Relaxed structures: P-3m1 SnSe2(0001) on P63/mmc BaAgP(0001)

8 cells of SnSe2(0001) on 6 of BaAgP(0001), with [11-20] along [1-100]; the film is strained by +1.3% and +1.3% in the plane and −1.0% along its normal. The learned potential PET-MAD placed the film on the substrate, for up to three pairs of terminations. DFT then relaxed up to 6 Å on each side of the interface, with the rest of the substrate held and the rest of the film rigid, and the same atoms of each slab alone.

The interface (30 Ag, 30 Ba, 30 P, 64 Se and 32 Sn atoms), relaxed in r2SCAN+rVV10:
186
Lattice="0 7.7661 0 -13.4512 0 0 0 0 60.48" pbc="T T F"
Ba -8.97 0.079 7.356
Ba -4.486 0.079 7.356
Ba -0.002 0.079 7.356
Ag -8.97 5.013 8.999
Ag -4.486 5.013 8.999
Ag -0.002 5.013 8.999
P -11.21 6.474 9.049
P -6.726 6.474 9.049
P -2.243 6.474 9.049
Ag -11.209 1.42 9.257
Ag -6.725 1.42 9.257
Ag -2.241 1.42 9.257
P -8.968 2.541 9.398
P -4.484 2.541 9.398
P -0.001 2.541 9.398
Ba -11.211 3.928 11.39
Ba -6.728 3.928 11.39
Ba -2.244 3.928 11.39
Ba -8.97 7.725 11.418
Ba -4.487 7.725 11.418
Ba -0.003 7.725 11.418
P -11.209 1.294 13.623
P -6.726 1.294 13.623
P -2.242 1.294 13.623
Ag -8.967 2.589 13.623
Ag -4.484 2.589 13.623
Ag 0 2.589 13.623
P -8.967 5.177 13.623
P -4.484 5.177 13.623
P 0 5.177 13.623
Ag -11.209 6.472 13.623
Ag -6.726 6.472 13.623
Ag -2.242 6.472 13.623
Ba -8.967 0 15.84
Ba -4.484 0 15.84
Ba 0 0 15.84
Ba -11.209 3.883 15.84
Ba -6.726 3.883 15.84
Ba -2.242 3.883 15.84
Ag -11.209 1.294 18.056
Ag -6.726 1.294 18.056
Ag -2.242 1.294 18.056
P -8.967 2.589 18.056
P -4.484 2.589 18.056
P 0 2.589 18.056
Ag -8.967 5.177 18.056
Ag -4.484 5.177 18.056
Ag 0 5.177 18.056
P -11.209 6.472 18.056
P -6.726 6.472 18.056
P -2.242 6.472 18.056
Ba -8.967 0 20.272
Ba -4.484 0 20.272
Ba 0 0 20.272
Ba -11.209 3.883 20.272
Ba -6.726 3.883 20.272
Ba -2.242 3.883 20.272
P -11.209 1.294 22.488
P -6.726 1.294 22.488
P -2.242 1.294 22.488
Ag -8.967 2.589 22.488
Ag -4.484 2.589 22.488
Ag 0 2.589 22.488
P -8.967 5.177 22.488
P -4.484 5.177 22.488
P 0 5.177 22.488
Ag -11.209 6.472 22.488
Ag -6.726 6.472 22.488
Ag -2.242 6.472 22.488
Ba -2.238 3.833 24.731
Ba -11.221 3.859 24.743
Ba -6.724 3.854 24.725
Ba -13.44 0.035 24.77
Ba -4.491 0.028 24.765
Ba -8.97 0.082 24.774
P -11.225 6.499 26.721
P -6.709 6.471 26.735
P -2.245 6.386 26.764
P -4.518 2.6 26.939
Ag -8.958 5.277 26.875
Ag -2.22 1.085 27.047
P -13.426 2.625 27
P -8.976 2.668 27.022
Ag -4.46 5.201 26.956
Ag -0.027 5.207 26.983
Ag -11.198 1.239 27.189
Ag -6.746 1.202 27.153
Ba -6.747 4.076 29.05
Ba -2.308 3.495 29.105
Ba -11.117 4.262 29.097
Se -8.694 1.022 31.495
Se -8.755 4.881 31.525
Se -5.148 2.956 31.596
Se -12.068 6.772 31.649
Se -5.257 6.779 31.551
Se -1.907 1.057 31.698
Se -12.164 2.889 31.749
Se -1.902 4.966 31.83
Sn -7.563 2.919 33.147
Sn -7.516 6.863 33.081
Sn -10.857 0.96 33.206
Sn -4.145 0.973 33.22
Sn -10.965 4.875 33.308
Sn -4.206 4.923 33.293
Sn -0.87 2.943 33.434
Sn -0.766 6.878 33.378
Se -6.412 0.992 34.691
Se -9.754 2.921 34.747
Se -6.49 4.903 34.697
Se -9.706 6.811 34.727
Se -3.072 6.858 34.839
Se -13.059 1.014 34.873
Se -3.145 2.939 34.852
Se -13.134 4.9 34.913
Se -8.713 1.006 37.809
Se -1.987 1.006 37.809
Se -12.075 2.947 37.809
Se -5.35 2.947 37.809
Se -8.713 4.889 37.809
Se -1.987 4.889 37.809
Se -12.075 6.83 37.809
Se -5.35 6.83 37.809
Sn -10.954 1.006 39.368
Sn -4.229 1.006 39.368
Sn -7.592 2.947 39.368
Sn -0.866 2.947 39.368
Sn -10.954 4.889 39.368
Sn -4.229 4.889 39.368
Sn -7.592 6.83 39.368
Sn -0.866 6.83 39.368
Se -13.196 1.006 40.927
Se -6.471 1.006 40.927
Se -9.834 2.947 40.927
Se -3.108 2.947 40.927
Se -13.196 4.889 40.927
Se -6.471 4.889 40.927
Se -9.834 6.83 40.927
Se -3.108 6.83 40.927
Se -8.713 1.006 43.964
Se -1.987 1.006 43.964
Se -12.075 2.947 43.964
Se -5.35 2.947 43.964
Se -8.713 4.889 43.964
Se -1.987 4.889 43.964
Se -12.075 6.83 43.964
Se -5.35 6.83 43.964
Sn -10.954 1.006 45.523
Sn -4.229 1.006 45.523
Sn -7.592 2.947 45.523
Sn -0.866 2.947 45.523
Sn -10.954 4.889 45.523
Sn -4.229 4.889 45.523
Sn -7.592 6.83 45.523
Sn -0.866 6.83 45.523
Se -13.196 1.006 47.082
Se -6.471 1.006 47.082
Se -9.834 2.947 47.082
Se -3.108 2.947 47.082
Se -13.196 4.889 47.082
Se -6.471 4.889 47.082
Se -9.834 6.83 47.082
Se -3.108 6.83 47.082
Se -8.707 1.015 50.084
Se -1.981 1.015 50.084
Se -12.07 2.956 50.084
Se -5.344 2.956 50.084
Se -8.707 4.898 50.084
Se -1.981 4.898 50.084
Se -12.07 6.839 50.084
Se -5.344 6.839 50.084
Sn -10.947 1.017 51.642
Sn -4.222 1.017 51.642
Sn -7.585 2.959 51.642
Sn -0.859 2.959 51.642
Sn -10.947 4.9 51.642
Sn -4.222 4.9 51.642
Sn -7.585 6.842 51.642
Sn -0.859 6.842 51.642
Se -13.191 1.018 53.194
Se -6.466 1.018 53.194
Se -9.829 2.959 53.194
Se -3.103 2.959 53.194
Se -13.191 4.901 53.194
Se -6.466 4.901 53.194
Se -9.829 6.842 53.194
Se -3.103 6.842 53.194

The strained slab of P-3m1 SnSe2(0001) alone (64 Se and 32 Sn atoms), relaxed in r2SCAN+rVV10:
96
Lattice="0 7.7661 0 -13.4512 0 0 0 0 34.56" pbc="T T F"
Se -8.672 1.015 6.533
Se -1.947 1.015 6.533
Se -12.035 2.956 6.533
Se -5.31 2.956 6.533
Se -8.672 4.898 6.533
Se -1.947 4.898 6.533
Se -12.035 6.839 6.533
Se -5.31 6.839 6.533
Sn -10.913 1.012 8.083
Sn -4.188 1.012 8.083
Sn -7.551 2.954 8.083
Sn -0.825 2.954 8.083
Sn -10.913 4.895 8.083
Sn -4.188 4.895 8.083
Sn -7.551 6.837 8.083
Sn -0.825 6.837 8.083
Se -13.156 1.013 9.641
Se -6.431 1.013 9.641
Se -9.793 2.954 9.641
Se -3.068 2.954 9.641
Se -13.156 4.896 9.641
Se -6.431 4.896 9.641
Se -9.793 6.837 9.641
Se -3.068 6.837 9.641
Se -8.675 1.012 12.642
Se -1.949 1.012 12.642
Se -12.037 2.954 12.642
Se -5.312 2.954 12.642
Se -8.675 4.895 12.642
Se -1.949 4.895 12.642
Se -12.037 6.837 12.642
Se -5.312 6.837 12.642
Sn -10.917 1.012 14.201
Sn -4.191 1.012 14.201
Sn -7.554 2.954 14.201
Sn -0.828 2.954 14.201
Sn -10.917 4.895 14.201
Sn -4.191 4.895 14.201
Sn -7.554 6.837 14.201
Sn -0.828 6.837 14.201
Se -13.158 1.012 15.761
Se -6.433 1.012 15.761
Se -9.796 2.954 15.761
Se -3.07 2.954 15.761
Se -13.158 4.895 15.761
Se -6.433 4.895 15.761
Se -9.796 6.837 15.761
Se -3.07 6.837 15.761
Se -8.675 1.012 18.798
Se -1.949 1.012 18.798
Se -12.037 2.954 18.798
Se -5.312 2.954 18.798
Se -8.675 4.895 18.798
Se -1.949 4.895 18.798
Se -12.037 6.837 18.798
Se -5.312 6.837 18.798
Sn -10.917 1.012 20.357
Sn -4.191 1.012 20.357
Sn -7.554 2.954 20.357
Sn -0.828 2.954 20.357
Sn -10.917 4.895 20.357
Sn -4.191 4.895 20.357
Sn -7.554 6.837 20.357
Sn -0.828 6.837 20.357
Se -13.158 1.012 21.916
Se -6.433 1.012 21.916
Se -9.796 2.954 21.916
Se -3.07 2.954 21.916
Se -13.158 4.895 21.916
Se -6.433 4.895 21.916
Se -9.796 6.837 21.916
Se -3.07 6.837 21.916
Se -8.669 1.021 24.918
Se -1.943 1.021 24.918
Se -12.032 2.962 24.918
Se -5.306 2.962 24.918
Se -8.669 4.904 24.918
Se -1.943 4.904 24.918
Se -12.032 6.846 24.918
Se -5.306 6.846 24.918
Sn -10.909 1.024 26.476
Sn -4.184 1.024 26.476
Sn -7.547 2.965 26.476
Sn -0.821 2.965 26.476
Sn -10.909 4.907 26.476
Sn -4.184 4.907 26.476
Sn -7.547 6.848 26.476
Sn -0.821 6.848 26.476
Se -13.154 1.024 28.027
Se -6.428 1.024 28.027
Se -9.791 2.965 28.027
Se -3.065 2.965 28.027
Se -13.154 4.907 28.027
Se -6.428 4.907 28.027
Se -9.791 6.848 28.027
Se -3.065 6.848 28.027
